Relaxed structures: Fm-3m CaS(100) on I-42d AgInS2(101)

7 cells of CaS(100) on 3 of AgInS2(101), with [001] along [010]; the film is strained by +3.4% and −4.5% in the plane and +0.5% along its normal. The learned potential PET-MAD placed the film on the substrate, for up to three pairs of terminations. DFT then relaxed up to 6 Å on each side of the interface, with the rest of the substrate held and the rest of the film rigid, and the same atoms of each slab alone.

The interface (30 Ag, 49 Ca, 30 In and 109 S atoms), relaxed in r2SCAN+rVV10:
218
Lattice="5.8769 0 0 -2.9384 19.0094 0 0 0 57.6" pbc="T T F"
S 1.857 1.02 6.638
S -1.082 7.356 6.638
S 1.857 13.693 6.638
Ag 3.044 5.902 7.252
Ag 0.106 12.238 7.252
Ag -2.833 18.575 7.252
Ag 0.291 2.361 7.991
Ag 3.229 8.698 7.991
Ag 0.291 15.034 7.991
S 1.327 4.72 8.369
S -1.611 11.057 8.369
S 1.327 17.393 8.369
In 2.853 0.431 8.777
In -0.085 6.768 8.777
In 2.853 13.104 8.777
S 4.291 2.314 9.58
S 1.353 8.65 9.58
S -1.586 14.987 9.58
In 2.939 4.29 10.225
In 0.001 10.626 10.225
In 2.939 16.963 10.225
S 4.428 6.169 10.789
S 1.49 12.505 10.789
S -1.449 18.842 10.789
Ag 0 1.772 11.506
Ag 2.938 8.108 11.506
Ag 0 14.445 11.506
S 1.529 3.697 12.157
S -1.409 10.033 12.157
S 1.529 16.369 12.157
Ag 0 5.621 12.808
Ag 2.938 11.958 12.808
Ag 0 18.294 12.808
S 4.408 1.238 13.512
S 1.469 7.574 13.512
S -1.469 13.911 13.512
In 2.938 3.134 14.109
In 0 9.471 14.109
In 2.938 15.807 14.109
S 4.348 5.059 14.76
S 1.409 11.396 14.76
S -1.529 17.732 14.76
In 0 0.647 15.411
In 2.938 6.984 15.411
In 0 13.32 15.411
S 1.469 2.544 16.009
S 4.408 8.881 16.009
S 1.469 15.217 16.009
Ag 0 4.497 16.713
Ag 2.938 10.834 16.713
Ag 0 17.17 16.713
S 4.468 0.085 17.364
S 1.529 6.422 17.364
S -1.409 12.758 17.364
Ag 2.938 2.01 18.015
Ag 0 8.347 18.015
Ag 2.938 14.683 18.015
S 4.408 3.963 18.719
S 1.469 10.299 18.719
S -1.469 16.636 18.719
In 2.938 5.86 19.316
In 0 12.196 19.316
In 2.938 18.533 19.316
S 1.409 1.448 19.967
S 4.348 7.785 19.967
S 1.409 14.121 19.967
In 0 3.373 20.618
In 2.938 9.709 20.618
In 0 16.046 20.618
S 1.469 5.27 21.215
S -1.469 11.606 21.215
S 1.469 17.943 21.215
Ag 2.938 0.886 21.92
Ag 0 7.222 21.92
Ag 2.938 13.559 21.92
S 4.468 2.811 22.57
S 1.529 9.147 22.57
S -1.409 15.484 22.57
Ag 2.938 4.735 23.221
Ag 0 11.072 23.221
Ag 2.938 17.408 23.221
S 1.469 0.352 23.925
S 4.408 6.688 23.925
S 1.469 13.025 23.925
In 0 2.248 24.523
In 2.938 8.585 24.523
In 0 14.922 24.523
S 1.409 4.173 25.174
S -1.529 10.51 25.174
S 1.409 16.846 25.174
In 0 6.098 25.825
In 2.938 12.435 25.825
In 0 18.771 25.825
S 4.298 1.744 26.368
S -1.467 14.328 26.435
S 1.52 7.939 26.475
Ag 2.983 16.374 27.108
Ag -0.07 9.801 27.195
Ag 2.736 3.695 27.347
S 1.479 11.832 27.702
S 4.425 5.538 27.754
S -1.278 18.179 27.796
Ag 5.726 0.907 28.215
Ag -0.165 13.613 28.497
Ag 2.597 7.127 28.775
S 1.459 15.563 29.005
S 4.212 9.207 29.092
S 1.213 2.861 29.186
In 2.924 11.247 29.61
In 0.335 17.694 29.662
In -0.223 4.82 29.811
In -2.285 15.205 30.121
S 4.614 0.531 30.477
S -1.435 12.996 30.574
S 1.048 6.728 30.76
In 2.878 2.231 30.946
In -0.128 8.883 30.995
S 3.657 4.529 31.205
S -1.502 17.191 31.192
S 1.396 10.732 31.403
S 2.541 1.316 33.351
S -0.52 9.271 33.552
Ca 5.53 1.197 33.724
Ca -0.246 12.129 33.714
Ca -0.246 6.536 33.831
Ca 2.536 9.447 33.814
Ca -0.352 17.469 33.827
S -0.142 3.869 33.95
Ca 2.749 4.084 33.912
S -0.263 14.798 33.888
S 2.522 17.528 33.939
S 2.657 6.749 33.966
S 2.741 12.158 33.988
Ca 2.651 14.821 34.027
S 5.56 1.237 36.634
S -0.275 12.065 36.649
Ca 2.623 1.247 36.742
S 2.689 3.934 36.712
Ca -0.256 3.95 36.702
S -0.287 6.678 36.684
Ca 2.65 6.682 36.706
Ca -0.334 9.375 36.719
S 2.605 9.393 36.678
Ca 2.657 12.102 36.715
Ca -0.293 14.8 36.694
Ca 2.608 17.542 36.705
S -0.337 17.563 36.665
S 2.645 14.829 36.766
S 2.639 1.239 39.542
Ca 5.578 1.239 39.542
S -0.299 3.955 39.542
Ca 2.639 3.955 39.542
Ca -0.299 6.67 39.542
S 2.639 6.67 39.542
S -0.299 9.386 39.542
Ca 2.639 9.386 39.542
Ca -0.299 12.102 39.542
S 2.639 12.102 39.542
S -0.299 14.817 39.542
Ca 2.639 14.817 39.542
Ca -0.299 17.533 39.542
S 2.639 17.533 39.542
Ca 2.639 1.239 42.398
S 5.578 1.239 42.398
Ca -0.299 3.955 42.398
S 2.639 3.955 42.398
S -0.299 6.67 42.398
Ca 2.639 6.67 42.398
Ca -0.299 9.386 42.398
S 2.639 9.386 42.398
S -0.299 12.102 42.398
Ca 2.639 12.102 42.398
Ca -0.299 14.817 42.398
S 2.639 14.817 42.398
S -0.299 17.533 42.398
Ca 2.639 17.533 42.398
S 2.639 1.239 45.255
Ca 5.578 1.239 45.255
S -0.299 3.955 45.255
Ca 2.639 3.955 45.255
Ca -0.299 6.67 45.255
S 2.639 6.67 45.255
S -0.299 9.386 45.255
Ca 2.639 9.386 45.255
Ca -0.299 12.102 45.255
S 2.639 12.102 45.255
S -0.299 14.817 45.255
Ca 2.639 14.817 45.255
Ca -0.299 17.533 45.255
S 2.639 17.533 45.255
Ca 2.647 1.238 48.12
S 5.58 1.239 48.084
Ca -0.291 3.953 48.12
S 2.641 3.955 48.084
S -0.297 6.67 48.084
Ca 2.647 6.669 48.12
Ca -0.291 9.385 48.12
S 2.641 9.386 48.084
S -0.297 12.102 48.084
Ca 2.647 12.1 48.12
Ca -0.291 14.816 48.12
S 2.641 14.817 48.084
S -0.297 17.533 48.084
Ca 2.647 17.532 48.12
Ca 5.584 1.238 50.884
Ca 2.646 3.954 50.884
Ca -0.293 6.669 50.884
Ca 2.646 9.385 50.884
Ca -0.293 12.1 50.884
Ca 2.646 14.816 50.884
Ca -0.293 17.532 50.884
S 2.645 1.239 50.969
S -0.293 3.955 50.969
S 2.645 6.67 50.969
S -0.293 9.386 50.969
S 2.645 12.102 50.969
S -0.293 14.817 50.969
S 2.645 17.533 50.969

The strained slab of Fm-3m CaS(100) alone (49 Ca and 49 S atoms), relaxed in r2SCAN+rVV10:
98
Lattice="5.8769 0 0 -2.9384 19.0094 0 0 0 30.24" pbc="T T F"
S 2.64 1.236 6.547
S -0.298 3.952 6.547
S 2.64 6.667 6.547
S -0.298 9.383 6.547
S 2.64 12.099 6.547
S -0.298 14.814 6.547
S 2.64 17.53 6.547
Ca 5.579 1.236 6.644
Ca 2.641 3.952 6.644
Ca -0.298 6.667 6.644
Ca 2.641 9.383 6.644
Ca -0.298 12.099 6.644
Ca 2.641 14.814 6.644
Ca -0.298 17.53 6.644
Ca 2.639 1.236 9.406
S 5.577 1.236 9.429
Ca -0.299 3.952 9.406
S 2.639 3.952 9.429
S -0.299 6.668 9.429
Ca 2.639 6.668 9.406
Ca -0.299 9.383 9.406
S 2.639 9.383 9.429
S -0.299 12.099 9.429
Ca 2.639 12.099 9.406
Ca -0.299 14.815 9.406
S 2.639 14.815 9.429
S -0.299 17.53 9.429
Ca 2.639 17.53 9.406
S 2.638 1.237 12.263
Ca 5.576 1.237 12.263
S -0.301 3.952 12.263
Ca 2.638 3.952 12.263
Ca -0.301 6.668 12.263
S 2.638 6.668 12.263
S -0.301 9.384 12.263
Ca 2.638 9.384 12.263
Ca -0.301 12.099 12.263
S 2.637 12.099 12.263
S -0.301 14.815 12.263
Ca 2.637 14.815 12.263
Ca -0.301 17.53 12.263
S 2.637 17.53 12.263
Ca 2.638 1.237 15.12
S 5.576 1.237 15.12
Ca -0.301 3.952 15.12
S 2.638 3.952 15.12
S -0.301 6.668 15.12
Ca 2.638 6.668 15.12
Ca -0.301 9.384 15.12
S 2.638 9.384 15.12
S -0.301 12.099 15.12
Ca 2.637 12.099 15.12
Ca -0.301 14.815 15.12
S 2.637 14.815 15.12
S -0.301 17.53 15.12
Ca 2.637 17.53 15.12
S 2.638 1.237 17.977
Ca 5.576 1.237 17.977
S -0.301 3.952 17.977
Ca 2.638 3.952 17.977
Ca -0.301 6.668 17.977
S 2.638 6.668 17.977
S -0.301 9.384 17.977
Ca 2.638 9.384 17.977
Ca -0.301 12.099 17.977
S 2.637 12.099 17.977
S -0.301 14.815 17.977
Ca 2.637 14.815 17.977
Ca -0.301 17.53 17.977
S 2.637 17.53 17.977
Ca 2.645 1.236 20.841
S 5.578 1.237 20.806
Ca -0.293 3.951 20.841
S 2.639 3.952 20.806
S -0.299 6.668 20.806
Ca 2.645 6.667 20.841
Ca -0.293 9.382 20.841
S 2.639 9.384 20.806
S -0.299 12.099 20.806
Ca 2.645 12.098 20.841
Ca -0.293 14.814 20.841
S 2.639 14.815 20.806
S -0.299 17.531 20.806
Ca 2.645 17.529 20.841
Ca 5.582 1.236 23.605
Ca 2.644 3.951 23.605
Ca -0.295 6.667 23.605
Ca 2.644 9.382 23.605
Ca -0.295 12.098 23.605
Ca 2.644 14.814 23.605
Ca -0.295 17.529 23.605
S 2.643 1.237 23.691
S -0.295 3.952 23.691
S 2.643 6.668 23.691
S -0.295 9.384 23.691
S 2.643 12.099 23.691
S -0.295 14.815 23.691
S 2.643 17.531 23.691

The interface (30 Ag, 49 Ca, 30 In and 109 S atoms), relaxed in r2SCAN+rVV10:
218
Lattice="5.8769 0 0 -2.9384 19.0094 0 0 0 57.6" pbc="T T F"
S 1.343 4.84 6.638
S -1.595 11.176 6.638
S 1.343 17.513 6.638
S 4.412 2.443 7.543
S 1.473 8.779 7.543
S -1.465 15.116 7.543
In 3.316 0.31 7.84
In 0.377 6.646 7.84
In 3.315 12.983 7.84
In 2.949 4.234 8.356
In 0.01 10.57 8.356
In 2.949 16.907 8.356
S 4.25 6.24 9.15
S 1.311 12.576 9.15
S -1.627 18.913 9.15
Ag -0.201 1.953 9.66
Ag 2.737 8.29 9.66
Ag -0.201 14.626 9.66
S 1.563 3.68 10.371
S -1.376 10.016 10.371
S 1.563 16.352 10.371
Ag 0.02 5.591 10.99
Ag 2.958 11.927 10.99
Ag 0.02 18.264 10.99
S 4.408 1.238 11.742
S 1.469 7.574 11.742
S -1.469 13.911 11.742
In 2.938 3.134 12.34
In 0 9.471 12.34
In 2.938 15.807 12.34
S 4.348 5.059 12.991
S 1.409 11.396 12.991
S -1.529 17.732 12.991
In 0 0.647 13.642
In 2.938 6.984 13.642
In 0 13.32 13.642
S 1.469 2.544 14.239
S 4.408 8.881 14.239
S 1.469 15.217 14.239
Ag 0 4.497 14.943
Ag 2.938 10.834 14.943
Ag 0 17.17 14.943
S 4.468 0.085 15.594
S 1.529 6.422 15.594
S -1.409 12.758 15.594
Ag 2.938 2.01 16.245
Ag 0 8.347 16.245
Ag 2.938 14.683 16.245
S 4.408 3.963 16.949
S 1.469 10.299 16.949
S -1.469 16.636 16.949
In 2.938 5.86 17.547
In 0 12.196 17.547
In 2.938 18.533 17.547
S 1.409 1.448 18.198
S 4.348 7.785 18.198
S 1.409 14.121 18.198
In 0 3.373 18.849
In 2.938 9.709 18.849
In 0 16.046 18.849
S 1.469 5.27 19.446
S -1.469 11.606 19.446
S 1.469 17.943 19.446
Ag 2.938 0.886 20.15
Ag 0 7.222 20.15
Ag 2.938 13.559 20.15
S 4.468 2.811 20.801
S 1.529 9.147 20.801
S -1.409 15.484 20.801
Ag 2.938 4.735 21.452
Ag 0 11.072 21.452
Ag 2.938 17.408 21.452
S 1.469 0.352 22.156
S 4.408 6.688 22.156
S 1.469 13.025 22.156
In 0 2.248 22.753
In 2.938 8.585 22.753
In 0 14.922 22.753
S 1.409 4.173 23.404
S -1.529 10.51 23.404
S 1.409 16.846 23.404
In 0 6.098 24.055
In 2.938 12.435 24.055
In 0 18.771 24.055
S 4.408 1.659 24.653
S 1.469 7.995 24.653
S -1.469 14.332 24.653
Ag 2.938 3.611 25.357
Ag 0 9.948 25.357
Ag 2.938 16.284 25.357
S 4.468 5.536 26.008
S 1.529 11.872 26.008
S -1.409 18.209 26.008
Ag 0.15 1.212 26.571
Ag 2.916 7.437 26.681
Ag -0.22 13.648 26.819
S 4.324 9.461 27.312
S 1.448 15.584 27.259
S 1.502 3.165 27.365
In 0.004 17.456 27.893
In -0.001 5.014 27.984
In 2.889 11.361 28.01
S 4.293 0.51 28.301
S 1.367 6.96 28.639
S -1.582 13.181 28.925
In 3.01 2.449 29.175
In -0.107 8.905 29.233
In 2.775 15.123 29.326
S -1.588 17.069 29.724
S 1.21 10.943 29.812
Ag 0.233 0.33 29.86
S 4.514 4.292 29.951
Ag 3.274 6.527 30.152
S 2.053 1.436 31.131
Ag -0.142 12.898 31.111
S 1.225 15.053 31.146
S -1.282 8.292 31.249
Ag -0.125 2.717 31.411
Ag 2.787 9.972 31.36
Ag 0.263 17.422 31.457
S 0.026 12.686 33.685
Ca 2.989 1.957 33.798
S 3.055 4.657 33.812
Ca 0.036 9.961 33.796
Ca 3.006 12.847 33.814
S 0.191 18.195 33.83
S -0.023 1.938 33.854
Ca 3.134 7.35 33.883
S 2.954 10.118 33.884
Ca 0.24 15.43 33.863
Ca -2.762 18.184 33.877
Ca 0.118 4.683 33.972
S 0.257 7.312 34.022
S 3.232 15.518 33.975
Ca 0.087 1.922 36.713
S 3.021 1.906 36.666
S 0.117 4.622 36.734
Ca 3.055 4.636 36.676
Ca 0.15 7.355 36.741
S 3.096 7.356 36.713
S 0.089 10.075 36.671
Ca 3.03 10.067 36.708
Ca 0.095 12.765 36.676
S 3.035 12.778 36.659
S 0.176 15.477 36.698
Ca 3.107 15.496 36.712
S -2.795 18.226 36.681
Ca 0.144 18.199 36.697
S 0.123 1.916 39.539
Ca 3.061 1.916 39.539
Ca 0.123 4.631 39.539
S 3.061 4.631 39.539
S 0.123 7.347 39.539
Ca 3.061 7.347 39.539
Ca 0.123 10.062 39.539
S 3.062 10.062 39.539
S 0.123 12.778 39.539
Ca 3.061 12.778 39.539
Ca 0.123 15.494 39.539
S 3.061 15.494 39.539
S 0.123 18.209 39.539
Ca 3.061 18.209 39.539
Ca 0.123 1.916 42.396
S 3.061 1.916 42.396
S 0.123 4.631 42.396
Ca 3.061 4.631 42.396
Ca 0.123 7.347 42.396
S 3.061 7.347 42.396
S 0.123 10.062 42.396
Ca 3.062 10.062 42.396
Ca 0.123 12.778 42.396
S 3.061 12.778 42.396
S 0.123 15.494 42.396
Ca 3.061 15.494 42.396
Ca 0.123 18.209 42.396
S 3.061 18.209 42.396
S 0.123 1.916 45.253
Ca 3.061 1.916 45.253
Ca 0.123 4.631 45.253
S 3.061 4.631 45.253
S 0.123 7.347 45.253
Ca 3.061 7.347 45.253
Ca 0.123 10.062 45.253
S 3.062 10.062 45.253
S 0.123 12.778 45.253
Ca 3.061 12.778 45.253
Ca 0.123 15.494 45.253
S 3.061 15.494 45.253
S 0.123 18.209 45.253
Ca 3.061 18.209 45.253
Ca 0.131 1.914 48.118
S 3.063 1.916 48.082
S 0.125 4.631 48.082
Ca 3.069 4.63 48.118
Ca 0.131 7.346 48.118
S 3.063 7.347 48.082
S 0.125 10.062 48.082
Ca 3.069 10.061 48.118
Ca 0.131 12.777 48.118
S 3.063 12.778 48.082
S 0.125 15.494 48.082
Ca 3.069 15.493 48.118
S -2.814 18.209 48.082
Ca 0.131 18.208 48.118
Ca 3.068 1.914 50.882
Ca 0.129 4.63 50.882
Ca 3.068 7.346 50.882
Ca 0.129 10.061 50.882
Ca 3.068 12.777 50.882
Ca 0.129 15.493 50.882
Ca -2.809 18.208 50.882
S 0.129 1.916 50.967
S 3.067 4.631 50.967
S 0.129 7.347 50.967
S 3.067 10.062 50.967
S 0.129 12.778 50.967
S 3.067 15.494 50.967
S 0.129 18.209 50.967
